Relaxed crystal structures

Sc3IrO (Cmcm), relaxed in r2SCAN:
{"group": "Cmcm", "cell": {"a": 3.294, "b": 11.535, "c": 8.476}, "sites": [["Sc", "4c", 0, 0.0531, 0.25], ["Sc", "8f", 0, 0.3665, 0.0598], ["Ir", "4c", 0, 0.74, 0.25], ["O", "4a", 0, 0, 0]]}

Sc3CoO (Cmcm), no spin, relaxed in r2SCAN:
{"group": "Cmcm", "cell": {"a": 3.247, "b": 11.093, "c": 8.525}, "sites": [["Sc", "4c", 0, 0.0667, 0.25], ["Sc", "8f", 0, 0.3651, 0.0655], ["Co", "4c", 0, 0.7416, 0.25], ["O", "4a", 0, 0, 0]]}

Eu3GeO (Imma), relaxed in r2SCAN:
{"group": "Imma", "cell": {"a": 6.929, "b": 9.793, "c": 6.986}, "sites": [["Eu", "4e", 0, 0.25, 0.0613], ["Eu", "8g", 0.25, 0.5318, 0.25], ["Ge", "4e", 0, 0.25, 0.5045], ["O", "4a", 0, 0, 0]]}

Sc3OsO (Cmcm), relaxed in r2SCAN:
{"group": "Cmcm", "cell": {"a": 3.301, "b": 11.632, "c": 8.346}, "sites": [["Sc", "4c", 0, 0.0517, 0.25], ["Sc", "8f", 0, 0.3644, 0.0552], ["Os", "4c", 0, 0.7352, 0.25], ["O", "4a", 0, 0, 0]]}

Y3IrO (Cmcm), relaxed in r2SCAN:
{"group": "Cmcm", "cell": {"a": 3.721, "b": 12.141, "c": 8.998}, "sites": [["Y", "4c", 0, 0.0631, 0.25], ["Y", "8f", 0, 0.3634, 0.0646], ["Ir", "4c", 0, 0.7417, 0.25], ["O", "4a", 0, 0, 0]]}

Zr3RuO (Cmcm), relaxed in r2SCAN:
{"group": "Cmcm", "cell": {"a": 3.296, "b": 11.431, "c": 8.915}, "sites": [["Zr", "4c", 0, 0.0573, 0.25], ["Zr", "8f", 0, 0.3645, 0.0596], ["Ru", "4c", 0, 0.7464, 0.25], ["O", "4a", 0, 0, 0]]}

Zr3RhO (Cmcm), relaxed in r2SCAN:
{"group": "Cmcm", "cell": {"a": 3.356, "b": 11.194, "c": 8.941}, "sites": [["Zr", "4c", 0, 0.0592, 0.25], ["Zr", "8f", 0, 0.3657, 0.0588], ["Rh", "4c", 0, 0.7533, 0.25], ["O", "4a", 0, 0, 0]]}
